Relaxed structures from a DFT study of an O vacancy near the interface of amorphous HfO2 on amorphous InGaZn4O7

They can include metastable forms and reference structures, such as a clean host or a free molecule. Learned potentials proposed many of the starting structures, and made any amorphous part.

A periodic cell (Ga11Hf40In11O156Zn44), relaxed in r2SCAN:
262
Lattice="11 0 0 0 11 0 0 0 26.5684" pbc="T T T"
O 4.407 8.6 0.107
O 10.923 7.097 0.529
O 2.956 6.452 0.655
O 9.714 9.479 0.848
In 1.469 2.501 0.862
O 6.784 8.955 0.889
Zn 7.341 7.094 1.108
Zn 0.142 10.777 1.063
O 6.176 5.54 1.302
O 1.893 9.972 1.348
Zn 5.893 1.786 1.436
Zn 2.884 8.362 1.449
O 1.273 4.468 1.482
O 5.179 10.964 1.49
In 7.989 10.502 1.579
O 10.853 1.557 2.022
Zn 4.431 5.992 1.979
Zn 3.333 0.051 2.133
Zn 10.163 7.908 2.176
O 7.795 1.439 2.287
O 2.624 1.841 2.481
Zn 5.547 9.129 2.497
O 5.374 3.249 2.554
O 8.893 4.12 2.666
Zn 6.916 4.352 2.696
Ga 9.292 2.355 2.775
O 8.418 7.248 2.769
O 4.239 7.793 2.855
Zn 1.463 5.172 3.23
O 3.447 5.413 3.606
O 0.108 6.516 3.631
O 7.048 9.95 3.564
Zn 0.979 1.835 3.725
In 3.733 3.206 3.751
O 10.262 9.178 3.888
O 3.992 10.568 3.984
In 9.039 5.706 4.118
Zn 5.789 0.231 4.379
O 1.712 3.523 4.436
O 9.954 1.876 4.51
O 2.192 8.356 4.544
Zn 8.211 8.697 4.462
O 7.084 4.878 4.613
Ga 3.613 7.036 4.607
Zn 10.143 10.938 4.72
Ga 0.404 7.96 4.757
O 5.038 2.055 5.025
O 1.272 0.293 5.089
Ga 2.745 10.028 5.161
Zn 6.378 3.358 5.486
O 8.28 7.195 5.663
O 5.061 7.386 5.687
Zn 1.056 4.689 5.92
O 10.057 4.963 5.856
Zn 9.569 3.069 6.107
Zn 6.529 6.14 6.094
O 8.894 10.376 6.096
O 2.395 6.099 6.247
O 6.012 10.843 6.376
Ga 1.188 1.349 6.642
O 0.101 7.939 6.565
O 7.777 2.415 6.731
Zn 5.373 8.98 6.732
Zn 4.683 1.308 6.769
Ga 7.696 0.498 6.931
O 0.467 2.997 6.926
O 5.357 4.503 6.878
O 3.297 9.484 6.877
In 9.475 6.573 7.323
O 2.859 1.125 7.398
Zn 10.207 9.566 7.365
Zn 3.712 5.293 7.476
Zn 1.999 7.668 7.541
O 0.098 0.305 7.707
O 7.643 5.523 7.964
O 6.356 8.34 8.336
In 6.6 3.646 8.416
O 5.234 2.018 8.51
Ga 2.673 10.46 8.465
O 7.708 0.271 8.749
Zn 0.646 3.889 8.717
O 10.697 5.579 8.742
O 3.491 6.898 8.837
O 9.415 8.393 8.753
O 1.469 9.09 8.842
O 2.61 4.146 8.883
Zn 3.324 2.359 9.211
Ga 0.244 0.931 9.444
Zn 4.639 8.357 9.421
Zn 5.76 0.534 9.613
In 6.741 6.454 9.596
O 4.205 10.251 9.596
O 2.049 0.778 9.834
O 10.677 2.604 9.818
In 7.716 9.342 9.792
O 5.346 4.896 10.04
In 10.95 8.942 10.309
Zn 8.274 1.362 10.43
O 7.375 3.125 10.424
In 3.289 5.511 10.443
O 10.114 10.886 10.398
Ga 10.281 5.917 10.474
O 6.052 7.999 10.843
O 8.428 6.127 10.893
O 4.07 2.103 11.056
O 0.534 7.114 11.103
O 6.912 10.989 11.103
Zn 5.575 3.359 11.364
O 8.936 8.869 11.508
In 3.339 10.99 11.529
Zn 8.408 4.276 11.657
O 10.408 4.558 11.744
Zn 10.764 2.632 11.771
O 1.597 9.803 11.948
O 2.277 4.604 12.087
O 3.712 6.881 12.12
Zn 2.07 7.957 12.177
Zn 9.403 10.631 12.245
O 9.082 1.608 12.315
Zn 2.742 2.681 12.398
Ga 5.178 7.946 12.535
Zn 8.294 7.387 12.55
O 4.707 9.728 12.607
Zn 6.373 10.783 12.944
O 1.018 1.835 12.976
Zn 0.573 5.455 13.068
O 5.145 4.007 13.18
O 6.531 7.042 13.435
O 3.72 0.936 13.483
O 8.175 4.119 13.596
Zn 3.497 5.139 13.598
Zn 1.049 10.865 13.684
O 6.539 1.612 13.806
O 1.383 7.134 13.795
Ga 8.265 2.282 13.879
O 9.524 6.681 13.913
O 10.198 9.986 13.886
Zn 6.466 5.098 13.993
Zn 10.734 8.135 14.326
O 7.142 9.597 14.306
O 2.952 3.216 14.41
Zn 4.076 10.261 14.617
Hf 4.802 2.234 14.69
O 10.926 4.295 14.657
O 4.495 8.221 14.789
O 2.175 9.736 14.916
Hf 1.123 2.705 14.97
O 9.296 1.546 15.217
Hf 9.258 5.261 15.354
O 3.125 5.765 15.433
Hf 2.564 7.713 15.429
Hf 8.729 10.35 15.369
Hf 6.489 7.868 15.541
O 0.961 0.874 15.602
O 7.231 5.91 15.638
O 4.755 0.7 16.058
O 5.116 3.782 16.056
O 8.45 8.368 16.129
O 0.635 7.952 16.176
O 8.178 3.774 16.276
O 7.499 0.478 16.542
O 10.23 10.014 16.622
O 1.817 3.315 16.806
Hf 1.284 10.301 16.86
O 5.832 9.11 17.024
Hf 3.383 4.613 17.098
O 5.387 6.583 17.121
O 9.773 6.035 17.158
O 2.879 8.787 17.235
Hf 8.696 2.067 17.267
Hf 6.58 4.74 17.406
Hf 10.077 8.051 17.458
Hf 5.847 0.055 17.68
O 1.958 0.697 18.08
O 10.239 3.518 18.092
Hf 4.387 7.93 18.215
O 10.173 1.04 18.281
O 2.947 6.209 18.28
O 7.251 2.931 18.399
Hf 0.914 2.303 18.502
O 4.869 4.261 18.509
O 0.295 9.42 18.662
O 7.646 5.897 18.828
O 8.73 8.712 18.896
O 7.542 0.366 18.988
O 4.845 9.774 19.083
O 5.06 1.45 19.203
O 2.317 3.786 19.21
Hf 9.555 5.097 19.201
O 0.322 6.88 19.34
Hf 9.394 10.623 19.568
Hf 4.176 3.205 20.088
Hf 1.859 5.66 20.061
Hf 7.72 7.664 20.257
Hf 7.23 2.005 20.365
O 8.659 3.67 20.433
Hf 1.074 8.755 20.36
O 0.669 1.982 20.513
O 2.837 7.581 20.515
O 2.411 10.294 20.558
Hf 4.365 10.957 20.59
O 10.973 4.665 20.709
O 9.022 1.143 20.851
O 9.047 6.439 20.927
O 5.88 3.422 21.104
O 10.91 10.348 21.056
O 3.35 1.651 21.228
O 3.551 4.975 21.184
O 8.391 9.521 21.288
O 6.189 0.492 21.418
Hf 10.074 2.746 21.558
Hf 4.642 7.418 21.703
Hf 1.598 0.688 21.861
O 6.668 7.979 22.005
O 4.686 9.455 21.959
O 10.96 8.014 22.069
O 1.41 5.979 22.289
Hf 10.232 5.893 22.481
O 5.709 5.909 22.628
O 7.791 2.516 22.653
Hf 6.637 10.015 22.692
Hf 9.894 9.883 22.839
O 10.842 1.149 22.938
O 1.712 3.263 22.958
Hf 6.529 4.083 22.966
O 1.684 9.728 23.033
Hf 2.941 4.681 23.136
O 10.288 3.949 23.193
O 8.253 5.495 23.384
O 3.54 7.279 23.351
Hf 1.501 7.727 23.496
O 8.289 10.899 23.549
O 4.612 3.492 23.629
O 2.334 1.004 23.818
O 8.787 8.288 23.767
Hf 7.1 7.066 24.085
O 5.729 0.589 24.218
Hf 0.543 2.447 24.501
O 10.912 6.71 24.453
O 6.063 8.873 24.452
Hf 7.735 1.51 24.646
O 10.797 9.626 24.716
Hf 4.067 1.884 24.849
O 2.421 5.68 24.845
Zn 9.14 4.13 24.898
O 7.193 3.598 24.958
O 9.537 2.09 25.081
Hf 1.857 10.422 25.057
O 5.585 6.097 25.23
O 2.141 8.389 25.308
Hf 3.896 7.135 25.484
O 2.404 2.908 25.606
Hf 9.817 8.093 25.642
O 10.981 4.098 25.73
O 3.685 0.023 25.756
O 8.164 6.965 25.882
O 0.796 0.877 26.049
Hf 5.577 10.17 26.042
O 7.304 0.358 26.291
Zn 5.919 4.394 26.27
O 5.143 2.585 26.356
Hf 1.083 5.626 26.42

A periodic cell (Ga11Hf40In11O156Zn44, charge -1, net moment 1 μB), relaxed in r2SCAN:
262
Lattice="11 0 0 0 11 0 0 0 26.5684" pbc="T T T"
O 4.415 8.598 0.082
O 10.921 7.092 0.515
O 2.966 6.438 0.639
O 9.717 9.476 0.833
In 1.471 2.506 0.871
O 6.783 8.954 0.887
Zn 7.344 7.094 1.111
Zn 0.13 10.787 1.073
O 1.916 9.988 1.209
O 6.175 5.544 1.286
Zn 5.891 1.787 1.449
Zn 2.902 8.37 1.445
O 1.269 4.474 1.474
O 5.184 10.963 1.474
In 7.994 10.494 1.593
O 10.847 1.559 2.013
Zn 4.434 5.979 1.987
Zn 3.335 0.05 2.115
Zn 10.159 7.898 2.179
O 7.788 1.443 2.268
O 2.621 1.829 2.478
O 5.343 3.269 2.518
Zn 5.551 9.121 2.519
O 8.883 4.123 2.647
Zn 6.903 4.347 2.693
Ga 9.282 2.36 2.774
O 8.412 7.246 2.756
O 4.229 7.789 2.834
Zn 1.451 5.172 3.232
O 3.439 5.408 3.594
O 0.098 6.524 3.61
O 7.046 9.952 3.562
Zn 0.97 1.833 3.73
In 3.729 3.204 3.762
O 10.265 9.183 3.869
O 3.989 10.554 3.957
In 9.026 5.708 4.113
Zn 5.783 0.235 4.381
O 1.697 3.526 4.42
O 9.946 1.876 4.501
O 2.186 8.357 4.51
Zn 8.216 8.729 4.507
O 7.072 4.876 4.6
Ga 3.59 7.015 4.623
Ga 0.4 7.961 4.747
Zn 10.148 10.939 4.72
O 5.043 2.052 5.013
O 1.269 0.287 5.08
Ga 2.745 10.021 5.15
Zn 6.388 3.354 5.497
O 8.278 7.192 5.657
O 5.068 7.389 5.653
O 10.059 4.964 5.845
Zn 1.056 4.689 5.913
Zn 9.571 3.068 6.108
Zn 6.523 6.136 6.093
O 8.884 10.344 6.076
O 2.412 6.103 6.218
O 6.005 10.836 6.371
Ga 1.188 1.345 6.639
O 0.109 7.933 6.558
O 7.782 2.401 6.724
Zn 5.37 8.97 6.719
Zn 4.685 1.315 6.769
Ga 7.696 0.484 6.918
O 0.469 2.997 6.92
O 5.359 4.498 6.879
O 3.286 9.463 6.866
In 9.477 6.565 7.319
O 2.859 1.107 7.39
Zn 10.214 9.558 7.36
Zn 3.705 5.276 7.474
Zn 2.002 7.671 7.533
O 0.078 0.309 7.698
O 7.654 5.511 7.956
O 6.354 8.325 8.323
In 6.616 3.627 8.413
O 5.226 2.011 8.518
Ga 2.676 10.453 8.46
O 7.708 0.258 8.74
Zn 0.64 3.883 8.712
O 10.703 5.579 8.75
O 3.474 6.89 8.828
O 9.42 8.39 8.751
O 1.462 9.092 8.843
O 2.605 4.136 8.879
Zn 3.323 2.352 9.214
Ga 0.24 0.927 9.438
Zn 4.637 8.345 9.393
Zn 5.769 0.512 9.594
In 6.736 6.434 9.584
O 4.205 10.239 9.598
O 2.046 0.774 9.832
O 10.668 2.599 9.82
In 7.713 9.327 9.78
O 5.335 4.891 10.059
In 10.942 8.933 10.303
Zn 8.276 1.359 10.42
O 7.372 3.117 10.445
In 3.279 5.503 10.437
O 10.115 10.886 10.407
Ga 10.275 5.909 10.48
O 6.046 7.993 10.831
O 8.421 6.122 10.904
O 4.054 2.099 11.075
O 0.522 7.11 11.126
O 6.918 10.984 11.104
Zn 5.567 3.351 11.363
O 8.929 8.863 11.514
In 3.345 10.986 11.524
Zn 8.4 4.271 11.666
Zn 10.754 2.625 11.766
O 10.398 4.553 11.76
O 1.604 9.805 11.968
O 2.262 4.606 12.104
O 3.707 6.865 12.148
Zn 2.067 7.951 12.173
Zn 9.381 10.627 12.239
O 9.079 1.605 12.333
Zn 2.729 2.685 12.4
Zn 8.284 7.378 12.546
Ga 5.179 7.94 12.502
O 4.703 9.718 12.624
Zn 6.371 10.778 12.937
O 1.008 1.837 12.989
Zn 0.581 5.451 13.065
O 5.146 3.993 13.2
O 6.513 7.05 13.447
O 3.72 0.927 13.505
O 8.176 4.124 13.623
Zn 3.509 5.147 13.588
Zn 1.045 10.86 13.673
O 6.539 1.6 13.827
O 1.369 7.144 13.806
Ga 8.261 2.282 13.885
O 9.496 6.692 13.941
O 10.185 9.994 13.894
Zn 6.462 5.104 13.992
Zn 10.72 8.142 14.314
O 7.119 9.6 14.327
O 2.948 3.214 14.428
Zn 4.069 10.253 14.621
Hf 4.799 2.227 14.693
O 10.923 4.308 14.679
O 4.471 8.225 14.835
O 2.161 9.743 14.936
Hf 1.112 2.706 14.965
O 9.281 1.554 15.241
Hf 9.246 5.259 15.362
O 3.123 5.765 15.432
Hf 2.545 7.709 15.433
Hf 8.712 10.36 15.366
Hf 6.466 7.874 15.548
O 0.943 0.883 15.616
O 7.212 5.915 15.654
O 4.75 0.706 16.084
O 5.117 3.78 16.072
O 8.428 8.38 16.143
O 0.619 7.967 16.19
O 8.169 3.78 16.307
O 7.482 0.483 16.55
O 10.208 10.026 16.628
O 1.806 3.312 16.81
Hf 1.262 10.306 16.854
O 5.804 9.115 17.031
Hf 3.38 4.596 17.08
O 9.755 6.044 17.18
O 5.377 6.591 17.158
Hf 8.681 2.062 17.29
O 2.861 8.787 17.256
Hf 6.567 4.747 17.416
Hf 10.05 8.066 17.452
Hf 5.844 0.047 17.686
O 1.96 0.686 18.082
O 10.235 3.516 18.11
Hf 4.344 7.931 18.234
O 10.179 1.044 18.284
O 2.927 6.191 18.255
O 7.257 2.96 18.435
Hf 0.92 2.295 18.497
O 4.859 4.263 18.516
O 0.266 9.436 18.676
O 7.627 5.916 18.862
O 8.71 8.73 18.895
O 7.564 0.402 18.986
O 4.897 9.726 19.138
O 5.043 1.433 19.198
O 2.321 3.772 19.211
Hf 9.54 5.087 19.208
O 0.367 6.912 19.364
Hf 9.409 10.628 19.578
Hf 1.877 5.654 20.043
Hf 4.177 3.195 20.087
Hf 7.732 7.666 20.257
Hf 1.086 8.751 20.349
Hf 7.249 2.018 20.392
O 2.913 7.593 20.443
O 0.702 1.975 20.513
O 8.669 3.688 20.469
O 2.43 10.287 20.56
Hf 4.379 10.955 20.604
O 10.99 4.669 20.69
O 9.05 1.162 20.857
O 9.087 6.472 20.91
O 5.88 3.429 21.1
O 10.934 10.353 21.062
O 3.551 4.965 21.175
O 3.369 1.644 21.258
O 8.418 9.532 21.29
O 6.209 0.49 21.41
Hf 10.122 2.754 21.552
Hf 4.641 7.449 21.718
Hf 1.618 0.674 21.881
O 6.671 8 21.983
O 4.69 9.477 21.997
O 10.977 8.034 22.071
O 1.429 6.004 22.267
Hf 10.244 5.905 22.479
O 5.71 5.924 22.6
O 7.759 2.511 22.654
Hf 6.656 10.03 22.706
Hf 9.908 9.895 22.842
O 10.853 1.157 22.932
O 1.711 3.265 22.955
Hf 6.533 4.099 22.964
Hf 2.942 4.683 23.125
O 1.718 9.733 23.056
O 10.291 3.964 23.182
O 8.254 5.514 23.349
O 3.545 7.295 23.35
Hf 1.501 7.738 23.509
O 8.308 10.918 23.549
O 4.617 3.505 23.626
O 2.322 1.007 23.845
O 8.789 8.305 23.763
Hf 7.111 7.073 24.085
O 5.748 0.585 24.201
O 10.902 6.71 24.436
O 6.085 8.874 24.444
Hf 0.558 2.435 24.509
Hf 7.732 1.52 24.654
O 10.814 9.617 24.712
Hf 4.076 1.888 24.843
O 2.414 5.684 24.824
Zn 9.161 4.13 24.896
O 7.219 3.623 24.951
O 9.544 2.094 25.067
Hf 1.877 10.415 25.114
O 5.591 6.088 25.203
O 2.137 8.369 25.323
Hf 3.902 7.123 25.484
O 2.426 2.91 25.616
Hf 9.817 8.1 25.646
O 3.714 0.03 25.743
O 10.998 4.098 25.716
O 8.166 6.963 25.873
O 0.792 0.888 26.046
Hf 5.597 10.168 26.046
O 7.331 0.341 26.279
O 5.191 2.567 26.326
Zn 5.938 4.392 26.273
Hf 1.093 5.629 26.42

A periodic cell (Ga11Hf40In11O156Zn44, charge +2), relaxed in r2SCAN:
262
Lattice="11 0 0 0 11 0 0 0 26.5684" pbc="T T T"
O 4.439 8.702 0.17
O 3.017 6.587 0.665
O 0.108 7.333 0.775
In 1.57 2.646 0.95
O 6.859 8.97 0.955
O 9.768 9.637 1.022
Zn 7.444 7.117 1.178
O 2 10.102 1.176
Zn 6.14 1.836 1.274
O 6.279 5.563 1.252
Zn 0.156 10.918 1.275
O 1.26 4.584 1.5
Zn 2.959 8.428 1.527
O 5.355 0.026 1.621
In 7.991 10.538 1.733
Zn 4.523 6.02 1.924
Zn 3.499 0.15 2.128
O 10.938 1.674 2.147
O 5.363 3.239 2.334
Zn 10.193 7.95 2.337
O 7.862 1.481 2.418
O 2.684 1.861 2.518
Zn 5.622 9.1 2.559
O 8.917 4.143 2.711
Zn 6.922 4.327 2.651
Ga 9.352 2.399 2.897
O 8.447 7.282 2.873
O 4.29 7.795 2.884
Zn 1.506 5.187 3.279
O 3.521 5.408 3.556
In 3.832 3.237 3.706
O 7.082 9.931 3.662
Zn 1.059 1.854 3.818
O 0.116 6.449 3.766
O 10.318 9.162 4.004
O 3.984 10.557 3.994
In 9.027 5.691 4.179
Zn 5.79 0.242 4.355
O 1.796 3.538 4.463
O 2.209 8.328 4.523
O 9.981 1.858 4.614
O 7.039 4.854 4.586
Ga 3.639 7.006 4.607
Zn 8.239 8.701 4.606
Ga 0.442 7.903 4.844
Zn 10.167 10.927 4.814
O 5.072 2.059 4.993
O 1.291 0.277 5.119
Ga 2.75 9.997 5.171
Zn 6.429 3.33 5.512
O 8.267 7.144 5.739
O 5.064 7.353 5.706
Zn 1.034 4.653 5.932
O 10.03 4.912 5.921
Zn 6.514 6.096 6.112
O 8.877 10.312 6.142
Zn 9.561 3.027 6.199
O 2.395 6.06 6.22
O 5.982 10.831 6.375
O 0.109 7.875 6.637
Ga 1.183 1.309 6.689
Zn 4.654 1.304 6.743
Zn 5.372 8.965 6.715
O 7.759 2.363 6.772
O 5.346 4.442 6.884
O 3.269 9.435 6.887
Ga 7.668 0.442 6.96
O 0.472 2.958 6.951
O 2.853 1.073 7.43
Zn 3.685 5.217 7.448
In 9.463 6.506 7.385
Zn 10.201 9.496 7.425
Zn 1.982 7.603 7.568
O 0.085 0.242 7.722
O 7.623 5.428 7.987
O 6.346 8.286 8.31
In 6.551 3.571 8.442
O 5.193 1.949 8.52
Ga 2.628 10.391 8.478
O 7.675 0.203 8.772
Zn 0.613 3.821 8.758
O 10.679 5.517 8.803
O 3.461 6.815 8.806
O 9.396 8.311 8.788
O 2.586 4.062 8.861
O 1.437 9.015 8.877
Zn 3.279 2.27 9.241
Zn 4.604 8.287 9.342
Ga 0.189 0.842 9.476
Zn 5.686 0.445 9.606
In 6.705 6.367 9.585
O 4.149 10.159 9.611
O 10.632 2.522 9.816
In 7.692 9.27 9.793
O 1.995 0.679 9.859
O 5.293 4.822 10.051
O 7.3 3.029 10.429
In 3.215 5.437 10.405
In 10.944 8.85 10.373
O 10.082 10.778 10.431
Zn 8.163 1.249 10.486
Ga 10.223 5.845 10.531
O 5.986 7.906 10.78
O 8.361 6.057 10.912
O 3.994 1.983 11.096
O 6.795 10.863 11.095
O 0.471 7.023 11.194
Zn 5.498 3.249 11.357
O 8.861 8.792 11.525
Zn 8.33 4.196 11.639
In 3.253 10.849 11.551
Zn 10.644 2.535 11.77
O 10.325 4.462 11.767
O 2.18 4.489 12.013
O 1.517 9.664 12.018
O 3.597 6.769 12.099
O 8.986 1.478 12.325
Zn 9.375 10.521 12.295
Zn 2.606 2.578 12.373
Zn 1.952 7.825 12.392
Ga 5.09 7.814 12.402
Zn 8.214 7.335 12.587
O 4.596 9.55 12.648
O 0.912 1.688 12.926
Zn 6.263 10.637 12.941
Zn 0.503 5.327 13.113
O 5.035 3.872 13.166
O 6.376 6.957 13.403
O 3.567 0.701 13.518
O 8.058 3.999 13.548
Zn 3.422 5.053 13.46
O 6.431 1.48 13.757
Zn 0.985 10.636 13.755
Ga 8.153 2.167 13.892
Zn 6.358 4.987 13.932
O 9.383 6.602 13.957
O 1.259 6.96 13.981
O 10.095 9.822 13.964
O 7.089 9.462 14.261
O 2.796 3.029 14.408
Zn 10.637 7.976 14.533
Hf 4.662 2.069 14.616
O 10.806 4.155 14.626
Zn 3.855 10.049 14.68
Hf 0.908 2.474 14.903
O 4.284 8.109 15.049
O 1.988 9.454 15.068
O 9.315 1.49 15.177
Hf 9.133 5.106 15.311
O 3.125 5.575 15.253
Hf 8.627 10.227 15.385
Hf 6.346 7.78 15.468
O 0.86 0.641 15.564
O 7.096 5.814 15.55
Hf 2.39 7.438 15.74
O 4.6 0.663 16.077
O 4.993 3.551 16.072
O 7.996 3.644 16.191
O 8.263 8.281 16.215
O 7.389 0.515 16.381
O 0.419 7.874 16.436
O 1.655 3.11 16.709
Hf 3.253 4.325 16.827
O 9.988 9.932 16.792
O 5.822 9.253 16.89
Hf 1.098 10.164 16.947
O 9.614 5.932 17.104
O 5.422 6.689 17.095
Hf 8.666 1.982 17.23
Hf 6.413 4.788 17.334
O 2.775 8.846 17.431
Hf 5.823 0.14 17.591
O 2.702 6.23 17.613
Hf 9.706 7.952 17.633
O 10.167 3.373 17.858
O 1.837 0.624 18.093
Hf 4.504 8.185 18.068
O 10.216 1.001 18.265
Hf 0.894 2.293 18.497
O 7.466 3.145 18.485
O 4.661 4.455 18.479
O 7.416 5.747 18.717
O 7.619 0.608 18.82
O 0.09 9.268 18.825
Hf 9.167 4.805 18.926
O 2.389 3.777 19.021
O 8.501 8.898 19.112
O 5.059 9.857 19.111
O 5.132 1.548 19.205
Hf 2.659 5.796 19.577
Hf 9.39 10.734 19.57
O 9.679 6.652 19.753
O 4.168 7.243 19.936
Hf 4.186 3.196 20.109
Hf 7.19 2.095 20.304
O 10.871 4.403 20.32
O 1.31 6.99 20.26
Hf 1.048 8.983 20.527
O 0.828 1.98 20.554
O 2.538 10.316 20.573
Hf 4.484 10.986 20.634
O 9.031 1.412 20.786
O 8.462 3.857 20.765
Hf 8.502 7.969 20.929
O 5.906 3.582 20.996
O 10.889 10.596 21.052
O 3.427 4.858 21.235
O 3.441 1.654 21.3
O 6.289 0.573 21.418
O 8.521 9.908 21.53
Hf 10.253 2.802 21.567
Hf 10.569 5.903 21.623
Hf 4.864 7.523 21.84
O 10.466 8.099 21.826
Hf 1.684 0.725 21.933
O 6.784 8.22 21.975
O 4.745 9.586 22.072
O 8.524 6.298 22.217
Hf 7.271 4.507 22.37
O 1.265 6.028 22.634
O 5.915 6.012 22.645
O 1.364 9.549 22.66
Hf 6.716 10.187 22.836
O 10.025 4.313 22.877
O 10.856 1.191 23.027
O 7.482 2.651 23.011
O 1.483 3.183 22.99
Hf 10.037 10.119 23.015
Hf 2.786 4.644 23.178
O 3.508 7.329 23.256
O 4.35 3.505 23.582
Hf 1.44 7.788 23.632
O 8.37 0.09 23.765
O 2.388 0.828 23.948
O 8.896 8.551 23.978
Hf 7.364 7.113 24.165
O 5.775 0.526 24.255
O 7.71 4.991 24.448
O 6.16 8.868 24.499
Hf 0.587 2.373 24.66
Hf 7.685 1.678 24.765
Hf 4.253 1.995 24.807
Zn 9.5 4.435 24.802
O 2.572 5.75 24.931
O 0.098 6.947 24.886
O 0.055 9.769 24.858
O 9.501 2.409 25.1
O 2.394 8.607 25.192
O 5.706 6.372 25.285
Hf 3.985 7.241 25.446
O 0.259 4.198 25.605
Hf 2.075 10.543 25.567
O 2.609 2.844 25.703
Hf 9.941 8.315 25.848
O 5.959 2.743 25.878
O 3.895 0.264 26.02
Zn 6.274 4.67 25.982
O 8.35 7.098 25.997
Hf 5.698 10.167 26.117
O 0.783 1.021 26.237
O 7.34 0.436 26.435
Hf 1.171 5.831 26.472
